Relaxed surfaces of In19Te7As14 (P31m)

Miller indices refer to the conventional cell with roughly a = 7.5 Å, c = 24.6 Å. A slab's termination, or an adsorbate's site, needn't be the most stable one. Unless it was free, the lattice is the bulk crystal's, which may come from another functional.

A (30-32) slab (70 As, 95 In and 35 Te atoms), relaxed in r2SCAN+rVV10 with the first 86 atoms held:
200
Lattice="7.5113 0 0 0 75.8207 0 0 0 27.3798" pbc="T T F"
Te 1.093 47.844 11.442
Te 5.285 58.797 11.428
In 0 9.221 11.597
In 0 34.494 11.597
Te 1.57 22.523 11.713
Te 4.869 33.483 11.665
In 3.756 48.68 11.867
In 3.756 73.954 11.867
As 0 11.779 12.043
In 2.587 12.496 12.021
As 0 37.052 12.043
As 0 61.852 11.96
Te 1.093 73.023 11.984
In 2.337 63.018 12.164
As 3.756 0.751 12.323
Te 3.756 25.788 12.282
In 2.587 37.72 12.306
As 3.756 51.299 12.323
In 6.222 1.697 12.423
In 6.334 26.96 12.486
In 6.222 52.222 12.55
As 2.509 15.103 12.614
As 2.509 40.374 12.63
As 2.494 65.649 12.622
In 0 15.91 12.763
In 0 41.184 12.763
In 0 66.491 12.768
As 6.234 29.551 12.937
As 6.272 54.829 12.916
As 6.272 4.274 12.959
In 1.272 5.11 13.047
In 1.211 30.378 13.081
In 1.272 55.646 13.116
As 0 18.545 13.222
As 0 43.819 13.222
As 0 69.093 13.222
Te 1.113 58.467 13.328
In 5.01 19.346 13.366
In 5.01 44.621 13.356
In 5.002 69.894 13.361
Te 4.849 22.198 13.579
Te 1.529 33.152 13.565
In 3.756 8.849 13.734
In 3.756 59.396 13.734
Te 1.113 7.837 13.801
Te 5.325 72.698 13.85
In 0 23.035 14.003
In 0 48.308 14.003
As 3.756 36.206 14.096
Te 4.849 47.377 14.121
As 3.756 11.407 14.179
As 3.756 61.954 14.179
In 6.343 62.671 14.157
In 6.092 37.373 14.3
Te 0 0.143 14.418
In 6.343 12.074 14.442
As 0 25.653 14.459
As 0 50.926 14.459
In 2.578 1.314 14.622
In 2.467 51.872 14.559
In 2.467 26.577 14.686
As 6.264 65.278 14.75
As 6.264 14.728 14.766
As 6.25 40.003 14.758
In 3.756 15.538 14.899
In 3.756 40.845 14.905
In 3.756 66.085 14.899
As 2.478 3.906 15.074
As 2.517 29.183 15.052
As 2.517 54.449 15.095
In 4.967 4.732 15.218
In 5.028 55.286 15.183
In 5.028 30 15.252
As 3.756 18.173 15.358
As 3.756 43.448 15.358
As 3.756 68.721 15.358
In 1.255 18.975 15.493
Te 4.869 32.821 15.464
In 1.246 44.248 15.497
In 1.255 69.521 15.502
Te 5.285 7.506 15.701
Te 1.093 72.373 15.715
In 0 33.75 15.87
Te 4.869 58.012 15.937
In 0 59.024 15.87
Te 1.57 47.053 15.986
Te 1.291 23.161 7.21
As 7.299 12.576 7.62
As 0.119 37.161 7.728
In 6.411 9.925 7.755
As 3.697 27.045 7.841
Te 3.669 1.56 7.852
In 3.49 24.503 8.073
As 2.607 15.846 8.177
As 2.58 41.231 8.185
In 1.999 38.716 8.435
As 6.076 5.252 8.476
As 6.1 30.432 8.465
In 2.081 13.26 8.564
As 0.209 19.378 8.698
In 5.974 2.69 8.783
In 5.995 27.862 8.773
Te 0.916 34.332 8.815
As 0.196 44.749 8.797
In 0.343 16.739 9.025
In 0.322 42.182 9.071
Te 1.435 8.69 9.199
In 0.894 31.412 9.318
In 0.869 5.99 9.365
Te 5.006 48.216 9.441
Te 4.763 73.177 9.426
In 5.389 19.951 9.574
In 0.112 23.795 9.622
Te 5.002 22.815 9.732
In 3.524 34.968 9.726
In 5.416 45.549 9.704
In 7.306 74.264 9.655
As 3.753 11.699 9.816
As 3.547 62.777 9.839
As 3.844 37.508 9.909
In 6.46 38.067 9.858
In 6.147 12.819 9.952
In 2.775 60.118 9.955
Te 7.391 51.595 10.096
As 0.005 1.102 10.179
As 0.08 26.382 10.205
In 2.551 27.37 10.233
In 2.499 1.986 10.316
As 6.446 66.033 10.396
As 6.192 15.444 10.54
In 3.68 16.228 10.532
As 6.247 40.674 10.482
In 3.72 41.491 10.55
As 2.24 55.377 10.624
As 2.556 4.609 10.806
As 2.512 29.93 10.807
In 5.858 63.473 10.759
In 5.068 5.528 10.942
In 5.043 30.717 10.864
In 2.188 52.805 10.879
As 4.066 69.606 10.885
Te 4.85 8.343 11.135
As 3.659 18.842 11.131
As 3.748 44.109 11.122
In 1.151 19.758 11.154
In 1.27 45.051 11.216
In 4.178 66.977 11.163
In 4.534 56.153 11.486
In 1.76 70.299 11.754
In 2.133 37.293 15.807
In 2.014 62.662 15.991
In 3.743 73.233 16.124
As 7.509 10.544 16.224
Te 1.14 21.763 16.227
In 3.83 22.813 16.182
In 5.828 26.491 16.307
In 5.95 51.872 16.321
As 7.328 36.333 16.433
In 2.421 11.559 16.518
As 7.234 61.588 16.455
As 3.776 0.004 16.61
In 0.48 40.631 16.585
Te 3.646 50.452 16.648
In 0.38 66.099 16.593
As 3.549 25.362 16.785
In 6.275 0.887 16.904
As 2.478 14.29 16.856
In 0.786 29.972 16.879
In 0.804 55.293 16.903
As 2.766 39.57 17.008
In 5.656 43.402 16.99
In 7.46 15.031 17.072
As 2.66 64.972 17.05
In 5.494 69.474 17.124
As 6.309 3.514 17.151
As 7.306 17.745 17.337
In 1.287 4.518 17.448
As 6.039 28.823 17.41
As 6.028 54.204 17.412
In 4.847 18.889 17.683
As 0.268 68.471 17.731
Te 1.09 7.231 17.755
As 0.459 43.008 17.792
Te 1.395 32.4 17.884
In 5.922 11.598 17.98
Te 1.336 57.721 17.95
In 3.712 8.075 18.095
In 0.164 73.082 18.348
In 2.124 0.932 18.445
Te 4.943 21.524 18.37
Te 4.922 71.926 18.355
As 3.618 10.655 18.686
In 4.183 15.033 18.675
In 1.74 17.734 18.919
In 4.617 4.321 18.991
As 7.372 75.618 19.045
As 6.434 13.916 19.207
As 2.331 3.247 19.553
As 4.026 17.438 19.843
Te 5.19 6.73 20.064

A (10-11) slab (28 As, 38 In and 14 Te atoms), relaxed in r2SCAN+rVV10 with the first 31 atoms held:
80
Lattice="7.5113 0 0 3.7557 25.7344 0 0 0 27.4726" pbc="T T F"
As 7.511 1.469 11.427
In 3.756 9.969 11.406
In 2.467 2.403 11.604
As 7.511 19.676 11.701
In 5.002 20.462 11.906
As 3.756 12.481 12.063
In 6.343 13.198 12.1
As 2.517 4.926 12.353
In 5.028 5.753 12.51
Te 5.325 23.216 12.626
As 6.264 15.747 12.907
In 3.756 16.539 13.123
Te 3.756 0.688 13.464
Te 4.869 8.407 13.488
In 7.511 9.421 13.504
In 6.334 1.839 13.764
As 3.756 19.127 13.799
In 8.766 19.913 14.009
As 7.511 11.933 14.16
As 6.234 4.384 14.429
In 2.587 12.577 14.478
Te 8.604 22.737 14.458
In 1.211 5.196 14.641
As 2.509 15.195 15.021
In 3.756 23.536 14.951
In 7.511 15.991 15.22
Te 1.529 7.92 15.353
As 7.511 0.373 15.622
In 2.467 1.274 15.925
As 7.511 18.579 15.897
In 5.01 19.367 16.098
Te 7.454 2.535 7.029
In 2.59 10.987 7.599
As 3.557 13.615 7.722
In 2.188 3.749 7.972
As 2.307 6.31 7.959
Te 4.98 24.018 8.181
As 6.374 16.855 8.568
In 5.839 14.25 8.727
In 4.627 6.984 8.887
Te 5.184 9.668 8.957
In 7.182 25.34 8.958
As 3.813 2.144 9.3
As 4.069 20.32 9.404
In 6.352 2.922 9.536
In 4.107 17.661 9.487
As 7.51 12.581 9.841
In 2.395 13.686 10.051
As 6.311 5.477 10.216
In 9.259 20.91 10.27
In 1.318 6.366 10.461
Te 8.754 23.729 10.639
In 3.895 24.685 10.653
Te 8.599 9.145 10.862
As 2.431 16.25 10.874
In 7.447 17.086 10.946
As 3.755 10.899 16.124
As 2.527 3.834 16.477
In 6.178 11.886 16.507
In 5.023 4.786 16.866
As 6.236 14.579 17.067
Te 4.899 22.078 17.058
In 7.584 23.147 17.104
Te 4.847 7.468 17.336
In 3.706 15.3 17.345
In 5.819 1.092 17.52
In 7.461 8.267 17.798
As 3.556 17.981 17.835
As 7.309 25.63 17.912
In 2.167 11.797 17.964
In 8.61 19.098 18.271
In 0.811 4.453 18.382
As 7.375 10.793 18.587
As 6.048 3.303 18.829
In 7.94 15.169 18.942
Te 8.705 21.668 19.166
As 2.678 14.005 19.377
In 5.5 17.845 19.412
Te 1.39 6.751 19.659
As 7.789 17.469 20.301

A (10-12) slab (56 As, 76 In and 28 Te atoms), relaxed in r2SCAN+rVV10 with the first 58 atoms held:
160
Lattice="15.0226 0 0 0 28.0928 0 0 0 25.8708" pbc="T T F"
As 0 18.024 11.134
As 7.511 18.024 11.134
In 2.467 27.237 11.128
In 9.978 27.237 11.128
Te 1.093 22.144 11.151
Te 8.604 22.144 11.151
In 3.756 23.066 11.322
In 11.267 23.066 11.322
As 6.264 13.925 11.429
As 13.776 13.925 11.429
In 5.002 18.744 11.51
In 12.513 18.744 11.51
As 0 9.927 11.796
As 7.511 9.927 11.796
In 3.756 14.648 11.817
In 11.267 14.648 11.817
Te 1.529 5.749 12.06
Te 9.041 5.749 12.06
As 2.517 1.516 12.269
As 10.028 1.516 12.269
In 2.587 10.483 12.25
In 10.099 10.483 12.25
As 3.756 25.422 12.553
As 11.267 25.422 12.553
In 5.028 2.233 12.708
In 12.539 2.233 12.708
Te 5.325 21.267 12.829
Te 12.836 21.267 12.829
In 6.222 26.292 12.935
In 13.734 26.292 12.935
As 3.756 17.019 13.056
As 11.267 17.019 13.056
As 2.509 12.913 13.366
As 10.02 12.913 13.366
In 1.255 17.738 13.436
In 8.766 17.738 13.436
As 3.756 8.496 13.495
As 11.267 8.496 13.495
In 0 13.644 13.739
In 7.511 13.644 13.739
Te 4.869 4.856 13.768
Te 12.38 4.856 13.768
In 6.092 9.546 14.044
In 13.604 9.546 14.044
As 6.272 0.491 14.23
As 13.784 0.491 14.23
In 0 5.618 14.438
In 7.511 5.618 14.438
Te 0 24.205 14.364
Te 7.511 24.205 14.364
Te 1.093 20.39 14.507
Te 8.604 20.39 14.507
In 1.272 1.261 14.568
In 8.783 1.261 14.568
In 2.578 25.258 14.914
In 10.089 25.258 14.914
As 0 16.015 14.977
As 7.511 16.015 14.977
As 7.273 19.123 7.253
As 14.787 19.137 7.264
As 6.605 16.721 7.424
As 14.147 16.727 7.428
In 4.069 8.777 7.601
As 7.681 11.017 7.835
As 0.215 11.284 7.789
Te 0.872 8.736 7.899
In 1.554 1.097 8.126
Te 8.487 8.476 8.063
As 2.172 3.68 8.264
As 9.676 4.077 8.276
In 5.34 20.525 8.282
In 12.844 20.532 8.3
In 11.745 16.613 8.435
In 4.221 16.639 8.457
Te 3.725 27.238 8.531
Te 11.436 27.731 8.598
Te 4.98 23.209 8.739
Te 12.5 23.225 8.75
In 0.615 24.018 8.705
In 8.096 23.989 8.676
In 9.699 12.306 8.829
In 11.527 2.516 8.856
In 2.357 12.302 8.896
In 11.086 8.407 9.228
In 4.512 4.064 9.27
As 3.529 18.996 9.308
As 11.038 18.972 9.305
In 14.158 0.004 9.415
As 9.986 14.865 9.444
As 2.502 14.891 9.454
In 1.029 19.821 9.562
In 8.541 19.813 9.555
In 6.118 0.038 9.677
Te 12.633 6.26 9.688
In 7.447 15.773 9.838
In 14.98 15.773 9.844
As 3.915 10.531 9.875
Te 4.77 6.736 9.957
As 11.494 10.839 9.955
In 14.028 11.633 10.133
In 6.299 11.559 10.167
As 13.738 2.44 10.378
As 6.292 2.52 10.384
In 14.955 7.683 10.446
In 8.866 3.295 10.594
As 7.579 26.223 10.574
In 1.196 3.32 10.719
In 7.359 7.578 10.656
As 0.12 26.097 10.699
As 6.089 11.964 15.194
As 13.59 11.96 15.233
In 3.743 21.011 15.178
In 11.207 21.237 15.201
In 12.483 16.73 15.431
In 4.996 16.763 15.436
As 0.207 8.032 15.617
As 7.453 7.998 15.76
In 10.083 8.578 15.818
In 3.619 12.89 15.808
In 11.005 12.842 15.857
As 10.21 27.671 16.029
Te 1.143 3.655 16.108
In 3.208 8.568 16.053
As 2.493 27.614 16.115
Te 8.595 3.631 16.151
As 3.816 23.37 16.347
In 11.31 4.437 16.402
In 3.853 4.575 16.462
In 5.002 0.258 16.61
In 0.579 11.155 16.555
As 10.936 23.428 16.625
In 12.835 0.307 16.734
In 7.833 10.886 16.746
Te 12.335 19.215 16.828
In 13.17 7.406 16.947
Te 4.956 19.221 16.921
In 13.491 24.126 16.95
In 1.683 16.284 16.986
In 9.171 16.31 17.006
In 6.333 24.044 17.033
In 0 20.119 17.149
As 3.956 15.08 17.187
As 11.43 15.052 17.185
In 7.648 20.266 17.205
As 10.268 10.793 17.397
In 8.213 27.055 17.45
As 2.872 10.895 17.455
As 10.907 6.76 17.707
As 3.738 6.785 17.821
In 1.012 26.356 17.936
Te 5.085 2.628 18.01
In 1.807 23.64 18.023
Te 12.582 2.693 18.087
In 6.507 6.482 18.15
As 8.067 22.6 18.274
As 5.967 26.452 18.278
As 13.502 26.466 18.324
As 14.714 22.313 18.54
Te 1.189 18.219 18.784
Te 8.658 18.221 18.822

A (10-14) slab (42 As, 57 In and 21 Te atoms), relaxed in r2SCAN+rVV10 with the first 45 atoms held:
120
Lattice="7.5113 0 0 0 36.0137 0 0 0 27.699" pbc="T T F"
As 0 6.177 11.423
In 0 12.233 11.479
Te 1.57 21.289 11.534
Te 4.869 0.741 11.667
In 6.222 27.49 11.834
As 3.756 15.626 11.888
In 2.587 6.559 12.031
As 2.478 30.922 12.191
As 6.264 10.082 12.355
In 0 1.249 12.545
In 1.255 16.192 12.473
As 3.756 4.278 12.574
As 0 25.314 12.603
Te 4.849 19.922 12.843
In 4.967 31.502 12.798
In 3.756 10.643 12.954
In 2.467 26.016 13.244
In 6.092 5.096 13.43
As 0 14.06 13.388
Te 1.113 34.841 13.499
In 0 20.343 13.681
As 6.272 29.371 13.675
As 2.509 8.503 13.866
Te 3.756 23.581 13.929
In 5.002 14.622 13.975
In 3.756 35.696 14.044
In 1.272 29.91 14.321
As 0 3.044 14.421
In 0 9.077 14.453
Te 1.093 17.957 14.723
In 2.587 3.634 14.829
In 6.334 24.403 14.788
Te 5.285 33.448 14.832
As 3.756 12.493 14.886
In 3.756 18.776 15.18
As 2.517 27.772 15.205
As 6.25 6.943 15.359
In 1.255 13.051 15.477
As 0 22.18 15.602
In 5.028 28.394 15.772
As 3.756 1.477 15.92
In 3.756 7.534 15.977
Te 5.325 16.59 16.032
Te 1.113 32.055 16.165
In 2.467 22.79 16.332
Te 1.17 5.507 7.231
As 0.207 20.943 7.462
As 5.988 35.935 7.649
As 2.071 13.982 7.712
As 0.163 9.229 7.978
Te 0.912 23.403 8.018
As 3.832 29.929 7.951
In 1.677 31.54 8.049
In 0.439 11.863 8.169
Te 5.19 3.1 8.396
In 3.614 5.321 8.402
In 3.845 25.323 8.495
As 3.889 18.588 8.59
In 5.39 20.737 8.674
In 6.294 30.781 8.724
In 0.705 35.934 8.837
In 0.26 15.263 9.045
As 2.445 33.978 9.111
In 2.343 9.269 9.326
In 1.512 19.518 9.323
As 6.102 13.302 9.422
In 7.456 4.357 9.466
Te 0.077 28.265 9.49
In 5.002 34.652 9.694
As 4.047 7.467 9.904
In 3.534 13.745 9.939
In 6.518 8.39 10.326
Te 4.731 22.903 10.265
In 2.797 29.07 10.257
Te 1.586 2.149 10.361
As 0.077 17.44 10.415
In 7.449 23.48 10.655
As 6.233 32.531 10.745
As 2.479 11.489 10.841
In 4.946 17.802 10.871
As 3.788 26.773 11.077
In 1.253 33.092 11.297
As 7.479 10.933 16.441
In 6.232 2.068 16.471
As 6.339 26.238 16.679
As 2.533 5.375 16.812
In 4.918 11.4 17.033
As 3.652 20.585 17.031
In 3.77 32.48 17.024
Te 1.226 15.264 17.406
In 1.347 26.831 17.42
In 0.111 6.136 17.493
In 6.139 21.156 17.725
As 0.014 0.348 17.984
As 3.665 9.282 17.983
Te 5.128 30.185 18.028
In 2.701 0.532 18.19
As 6.204 4.028 18.241
As 2.529 24.549 18.316
In 3.882 15.947 18.387
In 5.182 24.653 18.42
In 1.085 9.761 18.618
In 0.472 30.901 18.651
Te 6.884 18.675 18.887
In 3.735 4.705 19.112
In 0.103 13.379 19.106
As 3.399 34.066 19.11
Te 4.838 13.346 19.226
In 6.554 34.169 19.178
In 2.463 19.689 19.284
In 4.954 7.371 19.422
In 0.421 2.555 19.472
Te 1.395 28.482 19.606
As 0.064 7.601 19.671
In 1.334 22.455 19.658
As 6.195 22.762 19.841
As 4.457 17.978 20.029
As 1.311 33.037 20.129
As 2.873 2.427 20.207
Te 1.417 11.689 20.682

A (20-23) slab (56 As, 76 In and 28 Te atoms), relaxed in r2SCAN+rVV10 with the first 87 atoms held:
160
Lattice="7.5113 0 0 3.7557 53.4848 0 0 0 29.2566" pbc="T T F"
As 6.264 42.82 11.418
In 2.337 13.193 11.46
In 2.467 1.793 11.582
As 6.234 31.357 11.592
Te 1.113 8.5 11.692
As 3.756 19.725 11.691
In 3.756 43.581 11.725
In 8.723 32.138 11.898
In 8.766 20.484 11.984
Te 5.325 50.27 12.017
As 7.511 38.885 12.213
In 3.756 9.33 12.275
As 7.511 27.233 12.305
As 2.494 15.679 12.435
As 2.517 4.211 12.622
In 10.099 39.487 12.604
In 7.511 16.475 12.746
In 2.467 28.093 12.711
As 3.756 46.071 12.701
In 5.028 5.013 12.875
Te 9.041 34.759 12.925
In 8.766 46.827 13.002
As 3.756 11.747 13.223
Te 7.511 53.356 13.227
In 6.343 12.454 13.345
Te 8.604 23.032 13.283
In 3.756 23.967 13.354
As 10.02 42.023 13.452
As 2.517 30.574 13.59
In 6.334 0.978 13.66
As 7.511 18.934 13.71
In 7.511 42.79 13.743
Te 8.604 49.579 13.78
In 5.028 31.334 13.949
In 5.002 19.691 14.007
As 3.756 37.646 14.056
Te 4.869 7.534 14.159
In 7.511 8.539 14.294
As 3.756 26.442 14.324
As 6.264 14.891 14.446
In 3.756 50.314 14.363
In 6.092 38.748 14.489
As 6.234 3.428 14.62
In 6.222 27.349 14.61
Te 4.869 34.056 14.72
As 7.511 45.28 14.719
In 3.756 15.652 14.753
In 1.211 4.209 14.926
Te 5.325 22.341 15.045
In 5.01 46.039 15.012
As 7.511 10.956 15.242
In 7.511 34.885 15.304
As 3.756 52.788 15.333
As 6.25 41.234 15.463
In 2.587 11.558 15.633
In 2.467 0.164 15.739
As 3.756 18.142 15.729
As 6.272 29.766 15.65
In 3.756 42.03 15.775
In 8.783 30.568 15.903
Te 1.529 6.83 15.954
In 8.766 18.898 16.03
Te 7.511 25.427 16.255
As 7.511 37.303 16.251
Te 4.849 48.587 16.311
In 10.099 38.01 16.373
In 7.511 49.523 16.382
As 2.509 14.093 16.48
As 2.517 2.644 16.618
In 2.578 26.534 16.689
As 3.756 44.49 16.739
In 7.511 14.861 16.772
Te 8.604 21.65 16.808
In 5.028 3.405 16.978
In 8.758 45.246 17.035
As 3.756 9.717 17.085
Te 8.624 33.089 17.187
In 3.756 34.094 17.323
In 3.756 22.385 17.392
As 7.511 51.997 17.352
In 6.092 10.819 17.517
As 10.02 40.446 17.474
As 2.478 28.983 17.648
In 9.978 52.904 17.638
Te 4.869 6.127 17.749
As 7.511 17.351 17.748
In 7.511 41.207 17.781
Te 7.395 2.565 7.056
Te 4.988 51.744 7.705
In 2.205 3.481 8.137
As 7.777 39.642 8.132
As 2.324 6.046 8.415
Te 8.527 37.149 8.64
In 2.717 10.887 8.753
In 7.27 52.675 8.796
As 3.532 13.482 9.12
In 9.678 41.138 9.121
As 3.805 1.744 9.272
As 10.14 43.662 9.286
In 4.628 6.604 9.429
In 6.32 2.503 9.604
Te 5.202 9.281 9.817
In 3.603 37.218 9.789
Te 8.82 50.713 9.788
Te 3.521 27.998 10.132
In 5.859 13.922 10.159
In 3.751 51.925 10.164
As 6.456 16.501 10.317
As 3.961 39.687 10.278
In 7.882 44.497 10.275
Te 5.052 35.045 10.432
In 6.496 40.388 10.383
As 7.808 47.064 10.473
As 6.316 4.976 10.579
Te 4.839 23.604 10.805
In 1.322 5.813 10.89
As 7.492 12.082 11.014
In 5.852 28.896 11.165
As 7.527 0.852 11.293
In 4.179 17.225 11.252
In 7.321 36.444 11.316
In 5.474 47.54 11.439
In 7.062 24.759 11.755
In 5.033 18.226 17.987
In 4.997 29.856 18.006
In 5.741 37.597 18.179
Te 8.719 47.789 18.166
In 7.436 6.981 18.387
As 3.733 24.825 18.376
As 3.447 36.473 18.385
As 6.207 13.333 18.484
In 0.804 3.061 18.593
In 3.672 14.014 18.82
In 6.224 25.703 18.829
As 7.638 43.668 18.795
As 6.105 1.753 18.875
In 2.127 10.427 18.98
In 5.067 43.974 18.963
Te 5.001 32.371 19.117
Te 4.86 20.707 19.346
As 7.308 9.404 19.429
In 7.561 21.693 19.471
In 4.171 40.806 19.51
As 3.579 16.614 19.577
As 6.464 39.601 19.635
As 6.091 28.192 19.749
In 8.682 28.384 19.869
Te 1.423 5.265 20.034
In 8.617 17.574 20.166
In 7.933 13.632 20.411
In 2.033 25.187 20.404
As 7.247 24.031 20.61
As 2.674 12.429 20.655
As 3.879 42.899 20.987
In 5.497 16.246 21.144
In 8.567 42.722 21.294
Te 8.666 20.016 21.375
As 2.433 27.284 21.822
As 7.772 15.752 22.018
In 5.255 27.175 22.299
